Relaxed structures from a DFT study of these cases:
- tetrakis(dimethylamido)zirconium adsorbed on a full inhibitor layer of acetic acid (bound by AcOH → C2H3O2* + ½ H2; 6.7 per nm²) on bare Cu(111)
- the reaction Zr(NMe2)4 → C8H23N4Zr* + H* (by C-H scission; Zr(NMe2)4 = tetrakis(dimethylamido)zirconium) at a full inhibitor layer of acetic acid (bound by AcOH → C2H3O2* + ½ H2; 6.7 per nm²) on bare Cu(111)
- the reaction Zr(NMe2)4 → Zr(NMe2)3* + NMe2* (Zr(NMe2)4 = tetrakis(dimethylamido)zirconium) at a full inhibitor layer of acetic acid (bound by AcOH → C2H3O2* + ½ H2; 6.7 per nm²) on bare Cu(111)
- tetrakis(dimethylamido)zirconium adsorbed on a full inhibitor layer of acetic acid (bound by AcOH → C2H3O2* + ½ H2; 6.7 per nm²), less one molecule per cell, on bare Cu(111)
- the reaction Zr(NMe2)4 → Zr(NMe2)3* + NMe2* (Zr(NMe2)4 = tetrakis(dimethylamido)zirconium) at a full inhibitor layer of acetic acid (bound by AcOH → C2H3O2* + ½ H2; 6.7 per nm²), less one molecule per cell, on bare Cu(111)
- the reaction Zr(NMe2)4 → C8H23N4Zr* + H* (by C-H scission; Zr(NMe2)4 = tetrakis(dimethylamido)zirconium) at a full inhibitor layer of acetic acid (bound by AcOH → C2H3O2* + ½ H2; 6.7 per nm²), less one molecule per cell, on bare Cu(111)
- the reaction [C2H3O2]* + Zr(NMe2)4 → NMe2* + [C2H3O2]Zr(NMe2)3* (Zr(NMe2)4 = tetrakis(dimethylamido)zirconium) at a full inhibitor layer of acetic acid (bound by AcOH → C2H3O2* + ½ H2; 6.7 per nm²), less one molecule per cell, on bare Cu(111)

They can include metastable forms and reference structures, such as a clean host or a free molecule. Learned potentials proposed many of the starting structures, and made any amorphous part.

A molecule (C8H24N4Zr), relaxed in r2SCAN+rVV10:
37
C8H24N4Zr
Zr -0.006 -0.005 0.001
C -1.777 0.104 -2.405
N -1.808 0.242 -0.964
C -3.143 0.458 -0.462
H -2.399 -0.735 -2.754
H -2.136 1.012 -2.913
H -0.755 -0.082 -2.756
H -3.59 1.375 -0.874
H -3.132 0.548 0.626
H -3.818 -0.373 -0.722
C 2.32 -1.862 -1.177
N 0.972 -1.677 -0.695
C 0.174 -2.879 -0.818
H 2.339 -2.156 -2.238
H 2.891 -0.937 -1.079
H 2.848 -2.648 -0.617
H -0.85 -2.703 -0.467
H 0.586 -3.708 -0.222
H 0.107 -3.227 -1.86
C 1.002 2.755 -1.262
N 1.171 1.646 -0.355
C 2.332 1.804 0.496
H 0.115 2.608 -1.883
H 1.868 2.87 -1.93
H 0.88 3.709 -0.726
H 2.42 0.962 1.193
H 3.265 1.846 -0.085
H 2.28 2.723 1.1
C -0.749 0.97 2.723
N -0.345 -0.228 2.018
C -0.158 -1.351 2.905
H -0.855 1.813 2.029
H -1.717 0.842 3.23
H -0.015 1.269 3.488
H 0.151 -2.234 2.343
H 0.614 -1.15 3.665
H -1.083 -1.6 3.446

A slab (C28Cu108H54N4O20Zr), relaxed in r2SCAN+rVV10 with the first 54 atoms held:
215
Lattice="13.0813 0 0 -6.5407 11.3288 0 0 0 30" pbc="T T F"
Cu 2.907 0 6
Cu 7.267 0 6
Cu 11.628 0 6
Cu 0.727 1.259 6
Cu 5.087 1.259 6
Cu 9.448 1.259 6
Cu -1.454 2.518 6
Cu 2.907 2.518 6
Cu 7.267 2.518 6
Cu 0.727 3.776 6
Cu 5.087 3.776 6
Cu 9.448 3.776 6
Cu -1.454 5.035 6
Cu 2.907 5.035 6
Cu 7.267 5.035 6
Cu -3.634 6.294 6
Cu 0.727 6.294 6
Cu 5.087 6.294 6
Cu -1.454 7.553 6
Cu 2.907 7.553 6
Cu 7.267 7.553 6
Cu -3.634 8.811 6
Cu 0.727 8.811 6
Cu 5.087 8.811 6
Cu -5.814 10.07 6
Cu -1.453 10.07 6
Cu 2.907 10.07 6
Cu 1.454 0 8.056
Cu 5.814 0 8.056
Cu 10.174 0 8.056
Cu -0.727 1.259 8.056
Cu 3.634 1.259 8.056
Cu 7.994 1.259 8.056
Cu 1.454 2.518 8.056
Cu 5.814 2.518 8.056
Cu 10.174 2.518 8.056
Cu -0.727 3.776 8.056
Cu 3.634 3.776 8.056
Cu 7.994 3.776 8.056
Cu -2.907 5.035 8.056
Cu 1.454 5.035 8.056
Cu 5.814 5.035 8.056
Cu -0.727 6.294 8.056
Cu 3.634 6.294 8.056
Cu 7.994 6.294 8.056
Cu -2.907 7.553 8.056
Cu 1.454 7.553 8.056
Cu 5.814 7.553 8.056
Cu -5.087 8.811 8.056
Cu -0.727 8.811 8.056
Cu 3.634 8.811 8.056
Cu -2.907 10.07 8.056
Cu 1.454 10.07 8.056
Cu 5.814 10.07 8.056
Cu 6.513 1.241 10.059
Cu 4.339 2.488 10.136
Cu 8.737 2.495 10.085
Cu 2.157 3.733 10.085
Cu 6.539 3.755 10.063
Cu 10.897 3.754 10.147
Cu -0.02 5.001 10.119
Cu 4.357 5.018 10.072
Cu 8.694 5.005 10.085
Cu -2.182 6.271 10.07
Cu 2.158 6.288 10.088
Cu 6.519 6.285 10.12
Cu -0.004 7.539 10.054
Cu 4.35 7.542 10.137
Cu 8.696 7.561 10.082
Cu -2.208 8.808 10.132
Cu 2.195 8.804 10.084
Cu 6.533 8.798 10.15
Cu -0.024 10.048 10.058
Cu -2.202 11.312 10.127
Cu 2.202 11.315 10.102
Cu 2.167 1.244 10.158
Cu 10.897 1.241 10.15
Cu -0.004 2.485 10.167
Cu -4.382 10.051 10.169
Cu 4.363 10.061 10.156
Cu 6.538 11.311 10.187
Cu 7.261 2.454 12.028
Cu 2.895 5.029 12.014
Cu 9.439 6.26 12.003
Cu 0.723 8.82 12.031
Cu 0.713 11.299 12.013
Cu 5.109 3.747 12.074
Cu 9.399 3.78 12.143
Cu 7.243 4.982 12.125
Cu 0.708 6.291 12.099
Cu -1.443 7.537 12.059
Cu 2.846 7.52 12.147
Cu 0.762 1.241 12.246
Cu 5.112 1.241 12.17
Cu 9.393 1.258 12.18
Cu 11.621 2.515 12.182
Cu 2.938 2.551 12.2
Cu 0.724 3.788 12.158
Cu -1.517 5.019 12.177
Cu 5.017 6.272 12.159
Cu 7.268 7.476 12.153
Cu -3.615 8.745 12.211
Cu 5.065 8.781 12.164
Cu -1.426 10.04 12.157
Cu 7.26 10.014 12.235
Cu 2.858 10.054 12.172
Cu -3.61 11.29 12.158
Cu 5.048 11.327 12.212
O -0.306 7.147 13.737
O 6.165 4.14 13.806
O 8.697 1.602 14.045
O 1.114 4.296 14.031
O 7.718 6.894 14.025
O -0.858 10.189 14.043
O 2.979 0.026 14.092
O 5.627 1.11 14.079
O 11.61 2.444 14.125
O 3.102 3.255 14.111
O 9.033 3.821 14.086
O 4.871 5.933 14.127
O 2.535 7.595 14.086
O -3.432 8.039 14.092
O 5.17 8.727 14.099
O 2.387 9.838 14.076
O 11.454 0.207 14.156
O 1.095 1.234 14.203
O -1.604 5.379 14.158
O 7.169 9.734 14.192
C -0.905 6.336 14.539
C 8.778 2.721 14.638
C 2.154 3.909 14.634
C 5.54 4.974 14.556
C 8.774 7.291 14.608
C -0.74 11.31 14.619
C 2.083 0.647 14.721
C 11.556 1.332 14.713
C 2.47 8.716 14.655
C 6.17 9.174 14.716
H 9.407 5.757 15.878
H 7.354 0.009 16.018
C 5.655 4.755 16.031
C -0.716 6.621 15.994
C 9.003 6.767 15.997
C -0.279 11.293 16.048
C 8.513 2.719 16.119
C 2.268 4.315 16.078
H 2.585 5.362 16.088
C 2.224 0.678 16.219
C 11.621 1.341 16.217
H 0.352 6.571 16.212
H -1.048 7.643 16.187
C 2.45 8.733 16.16
C 6.159 9.013 16.215
H 7.431 2.704 16.255
H 5.373 3.727 16.261
H 6.7 4.889 16.311
H 3.279 0.714 16.489
H -0.465 1.004 16.508
H 8.061 6.703 16.539
H -3.365 7.377 16.543
H 5.679 8.07 16.477
H 1.409 8.787 16.489
H 2.967 9.619 16.527
H -0.578 10.372 16.541
H 10.894 0.641 16.629
H 5.891 0.833 16.591
H 1.69 1.523 16.649
H 8.917 1.82 16.578
H 11.455 2.344 16.606
H 8.924 3.61 16.591
H 3.003 3.713 16.606
H 1.292 4.248 16.556
H 5.031 5.456 16.579
H -1.267 5.919 16.613
H 2.905 7.829 16.56
H 7.169 9.054 16.62
H 5.572 9.827 16.644
H -4.737 11.08 16.616
H -2.535 9.461 17.135
H -0.709 3.951 18.078
H -0.201 8.616 18.127
H -3.92 9.241 18.209
C -2.841 9.418 18.192
H 6.584 6.218 18.37
H 7.821 4.976 18.596
H -2.653 10.415 18.622
H -0.071 5.48 18.695
N -2.158 8.383 18.93
C -0.644 4.592 18.97
H 10.131 3.129 19.065
C 7.265 5.768 19.107
C -0.741 8.632 19.085
N -1.948 4.961 19.466
H 6.809 8.378 19.528
H -0.547 9.608 19.557
H -0.068 4.036 19.725
N 8.16 6.754 19.659
H -0.282 7.868 19.726
C 10.366 3.81 19.898
H 6.635 5.296 19.878
Zr -2.876 6.739 19.923
H 9.405 4.121 20.335
C 7.436 7.852 20.265
H 10.895 3.225 20.666
H -4.954 8.59 20.688
H 6.777 7.517 21.081
H -2.749 9.208 21.722
N -2.441 7.139 21.908
H -2.003 5.156 22.441
C -2.511 8.463 22.486
C -2.054 6.151 22.89
H -1.553 8.756 22.944
H -1.065 6.37 23.323
H -3.278 8.531 23.274
H -2.768 6.104 23.728

A slab (C28Cu108H54N4O20Zr), relaxed in r2SCAN+rVV10 with the first 54 atoms held:
215
Lattice="13.0813 0 0 -6.5407 11.3288 0 0 0 30" pbc="T T F"
Cu 2.907 0 6
Cu 7.267 0 6
Cu 11.628 0 6
Cu 0.727 1.259 6
Cu 5.087 1.259 6
Cu 9.448 1.259 6
Cu -1.454 2.518 6
Cu 2.907 2.518 6
Cu 7.267 2.518 6
Cu 0.727 3.776 6
Cu 5.087 3.776 6
Cu 9.448 3.776 6
Cu -1.454 5.035 6
Cu 2.907 5.035 6
Cu 7.267 5.035 6
Cu -3.634 6.294 6
Cu 0.727 6.294 6
Cu 5.087 6.294 6
Cu -1.454 7.553 6
Cu 2.907 7.553 6
Cu 7.267 7.553 6
Cu -3.634 8.811 6
Cu 0.727 8.811 6
Cu 5.087 8.811 6
Cu -5.814 10.07 6
Cu -1.453 10.07 6
Cu 2.907 10.07 6
Cu 1.454 0 8.056
Cu 5.814 0 8.056
Cu 10.174 0 8.056
Cu -0.727 1.259 8.056
Cu 3.634 1.259 8.056
Cu 7.994 1.259 8.056
Cu 1.454 2.518 8.056
Cu 5.814 2.518 8.056
Cu 10.174 2.518 8.056
Cu -0.727 3.776 8.056
Cu 3.634 3.776 8.056
Cu 7.994 3.776 8.056
Cu -2.907 5.035 8.056
Cu 1.454 5.035 8.056
Cu 5.814 5.035 8.056
Cu -0.727 6.294 8.056
Cu 3.634 6.294 8.056
Cu 7.994 6.294 8.056
Cu -2.907 7.553 8.056
Cu 1.454 7.553 8.056
Cu 5.814 7.553 8.056
Cu -5.087 8.811 8.056
Cu -0.727 8.811 8.056
Cu 3.634 8.811 8.056
Cu -2.907 10.07 8.056
Cu 1.454 10.07 8.056
Cu 5.814 10.07 8.056
Cu -0.006 7.546 10.047
Cu 6.516 1.242 10.061
Cu 10.899 1.241 10.142
Cu 4.348 2.486 10.14
Cu 8.738 2.503 10.081
Cu 2.173 3.731 10.085
Cu 6.536 3.756 10.07
Cu 10.9 3.758 10.148
Cu -0.015 5.004 10.107
Cu 4.341 5.015 10.097
Cu 8.691 5.007 10.086
Cu -2.18 6.269 10.072
Cu 2.163 6.287 10.09
Cu 6.514 6.283 10.123
Cu 4.347 7.54 10.134
Cu 8.691 7.558 10.086
Cu -2.213 8.809 10.129
Cu 2.194 8.804 10.085
Cu 6.533 8.793 10.147
Cu -0.026 10.053 10.058
Cu -2.203 11.313 10.131
Cu 2.2 11.316 10.097
Cu 2.171 1.241 10.155
Cu -0.004 2.482 10.152
Cu -4.382 10.049 10.171
Cu 4.361 10.062 10.152
Cu 6.538 11.306 10.18
Cu 7.272 2.454 12.032
Cu 9.449 6.256 12.003
Cu 0.72 8.83 12.03
Cu 0.716 11.3 12.016
Cu 5.117 3.741 12.094
Cu 0.724 3.757 12.119
Cu 9.417 3.795 12.142
Cu 2.865 5.028 12.059
Cu 7.241 4.979 12.133
Cu 0.687 6.32 12.069
Cu -1.459 7.539 12.054
Cu 2.842 7.539 12.147
Cu 5.063 8.779 12.149
Cu 11.592 0 12.206
Cu 0.766 1.243 12.232
Cu 5.128 1.231 12.18
Cu 9.411 1.267 12.156
Cu -1.449 2.517 12.178
Cu 2.971 2.521 12.201
Cu -1.487 5.017 12.192
Cu 5.006 6.265 12.157
Cu 7.265 7.466 12.162
Cu -3.626 8.74 12.217
Cu -1.431 10.037 12.155
Cu 7.257 10.012 12.228
Cu 2.857 10.067 12.17
Cu -3.612 11.283 12.165
O -0.3 7.199 13.717
O 1.596 4.593 13.788
O 6.17 4.16 13.856
O 8.598 1.647 13.971
O 2.937 0.016 14.102
O 11.423 0.213 14.149
O 5.602 1.074 14.098
O 11.603 2.448 14.125
O 9.055 3.84 14.093
O 4.826 5.926 14.119
O 7.663 6.906 14.056
O 2.523 7.634 14.089
O -3.442 7.969 14.083
O 5.156 8.727 14.079
O 2.378 9.877 14.078
O -0.915 10.154 14.056
O 1.067 1.25 14.191
O 3.18 3.074 14.211
O -1.446 5.341 14.192
O 7.152 9.738 14.185
C -0.827 6.363 14.543
C 8.695 2.75 14.6
C 2.347 3.925 14.587
C 5.508 4.987 14.577
C 8.748 7.248 14.615
C -0.815 11.27 14.641
C 2.037 0.64 14.721
C 11.526 1.336 14.71
C 2.463 8.755 14.656
C 6.153 9.172 14.702
H 9.443 5.698 15.837
C 8.308 2.716 16.05
C 2.172 4.248 16.041
C -0.647 6.702 15.988
C 9.009 6.692 15.987
H 7.234 2.536 16.088
C 5.557 4.788 16.062
C -0.445 11.238 16.099
H 0.646 11.287 16.148
C 2.132 0.636 16.221
C 11.561 1.339 16.215
H 2.387 5.311 16.176
H 0.422 6.722 16.205
H -1.036 7.71 16.151
C 2.459 8.778 16.163
C 6.134 9.001 16.196
H 5.277 3.759 16.292
H 1.125 4.085 16.305
H 6.581 4.942 16.405
H 3.174 0.581 16.531
H -0.543 0.967 16.526
H 8.801 1.882 16.549
H 8.543 3.655 16.546
H 8.077 6.582 16.541
H -3.369 7.304 16.543
H 5.582 8.099 16.452
H 1.433 8.92 16.509
H 3.052 9.622 16.514
H 10.803 0.66 16.608
H 5.687 0.771 16.627
H 1.649 1.512 16.649
H 11.418 2.344 16.606
H 4.892 5.488 16.563
H -1.154 5.986 16.628
H 2.85 7.844 16.563
H 7.146 8.954 16.596
H 5.62 9.86 16.635
H -0.775 10.31 16.562
H -4.921 11.069 16.582
H 2.823 3.646 16.669
H -2.722 9.327 17.26
H 10.429 3.964 17.792
H -4.3 9.358 18.042
C -3.224 9.356 18.24
H 5.192 7.167 18.456
H -1.759 5.28 18.562
H -0.813 8.168 18.573
C -2.471 4.473 18.749
H -2.968 10.322 18.706
H 8.088 3.363 18.985
H 5.965 5.675 19.006
N -2.868 8.237 19.08
H 6.244 9.369 19.132
N 9.403 5.001 19.332
C 5.729 6.701 19.296
H -1.985 3.742 19.416
C -1.471 8.255 19.452
N 6.933 7.424 19.627
C 8.498 3.975 19.803
Zr 8.896 6.894 19.931
C 6.669 8.805 19.975
H -1.195 9.183 19.976
H 5.028 6.663 20.144
H -1.235 7.42 20.119
H 7.643 4.425 20.326
H 7.597 9.319 20.267
H 8.986 3.294 20.517
H 5.971 8.894 20.822
H -2.188 5.539 21.762
N -3.82 6.845 21.969
C -2.728 6.087 22.539
H 7.669 8.083 22.553
C 8.496 7.519 22.992
H -2.004 6.734 23.059
H -3.085 5.348 23.274
H -3.969 8.225 23.569
H 8.062 6.807 23.712

A slab (C20Cu108H30O20), relaxed in r2SCAN+rVV10 with the first 54 atoms held:
178
Lattice="13.0813 0 0 -6.5407 11.3288 0 0 0 25" pbc="T T F"
Cu 2.907 0 6
Cu 7.267 0 6
Cu 11.628 0 6
Cu 0.727 1.259 6
Cu 5.087 1.259 6
Cu 9.448 1.259 6
Cu -1.454 2.518 6
Cu 2.907 2.518 6
Cu 7.267 2.518 6
Cu 0.727 3.776 6
Cu 5.087 3.776 6
Cu 9.448 3.776 6
Cu -1.454 5.035 6
Cu 2.907 5.035 6
Cu 7.267 5.035 6
Cu -3.634 6.294 6
Cu 0.727 6.294 6
Cu 5.087 6.294 6
Cu -1.454 7.553 6
Cu 2.907 7.553 6
Cu 7.267 7.553 6
Cu -3.634 8.811 6
Cu 0.727 8.811 6
Cu 5.087 8.811 6
Cu -5.814 10.07 6
Cu -1.453 10.07 6
Cu 2.907 10.07 6
Cu 1.454 0 8.056
Cu 5.814 0 8.056
Cu 10.174 0 8.056
Cu -0.727 1.259 8.056
Cu 3.634 1.259 8.056
Cu 7.994 1.259 8.056
Cu 1.454 2.518 8.056
Cu 5.814 2.518 8.056
Cu 10.174 2.518 8.056
Cu -0.727 3.776 8.056
Cu 3.634 3.776 8.056
Cu 7.994 3.776 8.056
Cu -2.907 5.035 8.056
Cu 1.454 5.035 8.056
Cu 5.814 5.035 8.056
Cu -0.727 6.294 8.056
Cu 3.634 6.294 8.056
Cu 7.994 6.294 8.056
Cu -2.907 7.553 8.056
Cu 1.454 7.553 8.056
Cu 5.814 7.553 8.056
Cu -5.087 8.811 8.056
Cu -0.727 8.811 8.056
Cu 3.634 8.811 8.056
Cu -2.907 10.07 8.056
Cu 1.454 10.07 8.056
Cu 5.814 10.07 8.056
Cu 2.168 8.794 10.042
Cu 8.708 0.001 10.088
Cu 6.519 1.245 10.097
Cu 10.904 1.242 10.125
Cu 2.166 1.259 10.145
Cu 4.345 2.5 10.144
Cu 8.717 2.5 10.074
Cu 10.906 3.74 10.136
Cu 6.521 3.755 10.092
Cu 4.332 5.015 10.149
Cu 8.714 5.015 10.104
Cu -2.193 6.262 10.114
Cu 2.142 6.252 10.13
Cu 6.521 6.288 10.064
Cu -0.026 7.509 10.116
Cu 4.351 7.525 10.096
Cu 8.724 7.541 10.073
Cu -2.176 8.804 10.083
Cu 6.528 8.814 10.087
Cu -0.003 10.049 10.051
Cu -4.38 10.057 10.114
Cu 4.377 10.055 10.098
Cu -2.196 11.327 10.104
Cu 0.009 2.49 10.191
Cu 2.175 3.778 10.168
Cu -0.006 4.992 10.153
Cu 6.538 11.318 10.183
Cu 2.868 7.589 12.027
Cu 7.287 7.562 12.04
Cu 2.888 10.064 12.042
Cu 9.403 1.207 12.127
Cu 7.228 2.481 12.091
Cu 9.41 3.775 12.118
Cu -1.512 5 12.148
Cu 7.233 5.053 12.071
Cu 5.111 6.297 12.141
Cu 9.383 6.259 12.123
Cu -1.491 7.549 12.144
Cu -3.593 8.8 12.09
Cu 0.726 8.777 12.054
Cu 5.062 8.775 12.113
Cu -1.41 10.046 12.069
Cu -3.603 11.285 12.112
Cu 0.749 11.267 12.095
Cu 5.101 1.242 12.181
Cu 2.915 2.527 12.167
Cu 11.618 2.468 12.194
Cu 0.736 3.76 12.228
Cu 5.094 3.753 12.159
Cu 0.647 6.295 12.205
Cu 7.266 9.989 12.2
Cu 5.035 11.281 12.189
Cu 0.749 1.178 12.271
Cu 2.92 5.126 12.275
O 8.644 2.566 13.566
O -0.201 10.386 13.741
O 6.287 5.875 13.877
O 2.521 7.929 13.901
O -2.545 8.224 13.909
O -3.589 11.059 14.035
O 11.348 0.023 14.144
O 11.534 2.256 14.132
O 2.987 2.788 14.088
O 5.53 3.786 14.09
O -1.558 5.134 14.087
O 0.206 6.513 14.146
O 9.051 6.56 14.07
O 5.151 8.534 14.051
O 7.27 9.251 14.11
O 1.004 0.821 14.233
O 5.419 1.049 14.151
O 0.992 3.799 14.182
O 3.203 5.82 14.227
C -0.662 11.294 14.546
C 5.941 4.86 14.577
C 2.851 6.962 14.642
C -3.333 7.47 14.575
C 2.022 0.25 14.709
C 11.475 1.142 14.718
C 2.05 3.361 14.706
C -0.689 5.813 14.696
C 6.188 8.888 14.661
C 8.612 2.418 14.897
H 8.626 4.539 15.232
O 8.284 1.373 15.417
H 10.146 3.733 15.454
C 9.074 3.633 15.641
C -3.468 7.725 16.046
C -0.65 10.946 15.997
C 6.025 4.964 16.07
C 2.779 7.225 16.12
C 2.196 0.202 16.202
C 11.514 1.148 16.222
C 2.215 3.536 16.191
C -0.73 5.784 16.2
H -4.289 8.433 16.161
C 6.124 8.848 16.164
H -1.439 10.207 16.156
H 2.923 8.285 16.309
H 0.306 10.495 16.253
H 2.156 4.599 16.42
H 5.062 5.338 16.421
H 6.806 5.659 16.371
H 3.034 0.851 16.457
H 3.179 3.151 16.517
H 6.189 3.98 16.503
H 0.02 5.066 16.535
H 1.775 6.953 16.451
H 6.256 7.814 16.49
H -2.564 8.167 16.458
H 5.139 9.179 16.487
H -4.071 10.522 16.506
H 12.068 0.283 16.58
H 5.707 0.498 16.605
H 10.489 1.073 16.592
H -1.119 2.071 16.584
H -1.702 5.454 16.557
H -3.73 6.808 16.572
H -0.481 6.762 16.611
H 6.896 9.466 16.616
H 1.303 0.534 16.726
H 1.406 3.027 16.717
H 8.872 3.529 16.705
H 3.501 6.631 16.677

A slab (C28Cu108H54N4O20Zr), relaxed in r2SCAN+rVV10 with the first 54 atoms held:
215
Lattice="13.0813 0 0 -6.5407 11.3288 0 0 0 30" pbc="T T F"
Cu 2.907 0 6
Cu 7.267 0 6
Cu 11.628 0 6
Cu 0.727 1.259 6
Cu 5.087 1.259 6
Cu 9.448 1.259 6
Cu -1.454 2.518 6
Cu 2.907 2.518 6
Cu 7.267 2.518 6
Cu 0.727 3.776 6
Cu 5.087 3.776 6
Cu 9.448 3.776 6
Cu -1.454 5.035 6
Cu 2.907 5.035 6
Cu 7.267 5.035 6
Cu -3.634 6.294 6
Cu 0.727 6.294 6
Cu 5.087 6.294 6
Cu -1.454 7.553 6
Cu 2.907 7.553 6
Cu 7.267 7.553 6
Cu -3.634 8.811 6
Cu 0.727 8.811 6
Cu 5.087 8.811 6
Cu -5.814 10.07 6
Cu -1.453 10.07 6
Cu 2.907 10.07 6
Cu 1.454 0 8.056
Cu 5.814 0 8.056
Cu 10.174 0 8.056
Cu -0.727 1.259 8.056
Cu 3.634 1.259 8.056
Cu 7.994 1.259 8.056
Cu 1.454 2.518 8.056
Cu 5.814 2.518 8.056
Cu 10.174 2.518 8.056
Cu -0.727 3.776 8.056
Cu 3.634 3.776 8.056
Cu 7.994 3.776 8.056
Cu -2.907 5.035 8.056
Cu 1.454 5.035 8.056
Cu 5.814 5.035 8.056
Cu -0.727 6.294 8.056
Cu 3.634 6.294 8.056
Cu 7.994 6.294 8.056
Cu -2.907 7.553 8.056
Cu 1.454 7.553 8.056
Cu 5.814 7.553 8.056
Cu -5.087 8.811 8.056
Cu -0.727 8.811 8.056
Cu 3.634 8.811 8.056
Cu -2.907 10.07 8.056
Cu 1.454 10.07 8.056
Cu 5.814 10.07 8.056
Cu 6.51 3.765 10.044
Cu 2.192 8.78 10.046
Cu 8.718 0.018 10.085
Cu 6.535 1.231 10.053
Cu 4.323 2.514 10.111
Cu 8.736 2.494 10.077
Cu 10.914 3.74 10.143
Cu 8.718 5.011 10.051
Cu -2.183 6.257 10.069
Cu 2.149 6.257 10.145
Cu 6.515 6.296 10.089
Cu 0.018 7.527 10.09
Cu 4.352 7.523 10.136
Cu -4.36 7.563 10.069
Cu -2.194 8.813 10.109
Cu 6.531 8.8 10.118
Cu -0.024 10.061 10.067
Cu 4.362 10.062 10.12
Cu -2.206 11.301 10.098
Cu 10.894 1.24 10.167
Cu 2.159 1.255 10.154
Cu 0.001 2.482 10.195
Cu 2.171 3.773 10.166
Cu -0.002 4.996 10.156
Cu 4.331 5.034 10.152
Cu -4.388 10.046 10.15
Cu 6.536 11.313 10.194
Cu 5.08 1.242 12.03
Cu 7.25 2.514 11.993
Cu 7.254 4.995 12.013
Cu 9.448 6.275 12.014
Cu -1.441 7.537 12.036
Cu 5.105 3.759 12.11
Cu 9.399 3.766 12.089
Cu -1.511 5.028 12.148
Cu 7.298 7.527 12.09
Cu 2.864 7.559 12.092
Cu 0.722 8.817 12.069
Cu 5.042 8.785 12.127
Cu 2.861 10.083 12.063
Cu -3.613 11.292 12.118
Cu 0.722 11.322 12.123
Cu 9.38 1.275 12.222
Cu 2.929 2.519 12.198
Cu 11.611 2.498 12.225
Cu 0.731 3.756 12.212
Cu 2.91 5.079 12.246
Cu 0.656 6.308 12.214
Cu 5.15 6.276 12.232
Cu -3.562 8.782 12.198
Cu -1.422 10.007 12.179
Cu 7.251 9.979 12.225
Cu 5.017 11.303 12.214
Cu 0.735 1.183 12.28
H 1.468 10.061 13.019
O 6.129 0.949 13.731
O 8.382 6.665 13.716
O 5.63 3.727 13.997
O 8.83 3.85 13.971
O 2.626 7.655 14.029
O -3.589 11.203 14.044
O -1.715 5.263 14.097
O 5.042 8.702 14.076
O 11.352 0.111 14.188
O 8.861 1.621 14.224
O 11.585 2.344 14.194
O 2.94 2.722 14.167
O 0.921 3.706 14.166
O 3.031 5.474 14.245
O 5.697 5.961 14.218
O 0.178 6.457 14.184
O -3.242 8.283 14.22
O 7.166 9.395 14.179
O -1.101 10.22 14.246
O 0.938 0.817 14.281
C 5.69 0.07 14.548
C -4.002 7.351 14.546
C 1.956 0.233 14.725
C 8.822 2.799 14.666
C 1.94 3.238 14.733
C 5.685 4.791 14.674
C -0.77 5.816 14.712
C 2.889 6.628 14.71
C 6.086 9.006 14.699
C 11.526 1.225 14.756
H 2.527 9.529 14.8
H 0.878 8.11 15.452
C 2.246 10.237 15.578
H 2.788 11.17 15.666
C 5.478 0.605 15.94
H 4.739 1.408 15.859
H -0.52 9.041 15.935
C 8.941 6.919 15.976
H 9.424 5.944 16.065
C 8.83 3.024 16.157
C 1.931 3.264 16.242
C 5.679 4.574 16.168
C -0.813 5.731 16.22
C 3.079 6.818 16.196
H 7.885 6.784 16.202
C 0.494 8.761 16.237
C 6.013 8.853 16.199
C -4.479 11.246 16.197
H 6.407 1.069 16.286
C 11.632 1.199 16.265
H -4.133 10.215 16.283
H 9.867 3.232 16.433
H 6.161 3.628 16.401
H 8.246 3.906 16.406
H 4.095 6.522 16.445
H 5.834 7.8 16.42
N 1.297 9.976 16.4
H 4.634 4.492 16.473
H -1.207 4.758 16.513
H 2.941 7.855 16.485
H 12.215 0.335 16.574
H -0.998 2.119 16.634
H 1.214 2.52 16.592
H 2.915 3.036 16.65
H 1.594 4.237 16.591
H 0.176 5.881 16.646
H -1.48 6.505 16.604
H 5.151 9.415 16.563
H -1.444 11.168 16.622
H 1.117 0.052 16.716
H 2.81 0.565 16.654
H 10.635 1.106 16.703
H 8.479 2.155 16.713
H 6.148 5.393 16.714
H -3.687 7.632 16.662
H 6.921 9.186 16.694
H 2.398 6.177 16.757
H 0.476 8.208 17.186
H -2.091 8.971 17.531
H 3.485 10.358 18.305
Zr 0.616 10.628 18.388
H 6.788 3.087 18.51
H 5.633 1.757 18.643
C -2.292 9.261 18.564
H -3.243 9.811 18.573
H 3.759 8.655 18.669
N 7.649 1.207 18.951
H 9.181 2.657 18.972
C 6.562 2.163 19.06
C 3.329 9.585 19.066
N -1.212 10.066 19.089
H -2.433 8.342 19.152
H 9.693 1.019 19.402
N 1.92 9.426 19.371
C 8.879 1.74 19.497
H 2.038 7.392 19.916
H 3.908 9.874 19.954
H 6.365 2.439 20.107
C 1.68 8.353 20.311
C -1.496 10.588 20.413
H -2.387 11.231 20.417
H 0.613 8.261 20.516
H 8.772 1.99 20.563
H -0.654 11.185 20.786
H -1.664 9.778 21.137
H 2.202 8.529 21.263
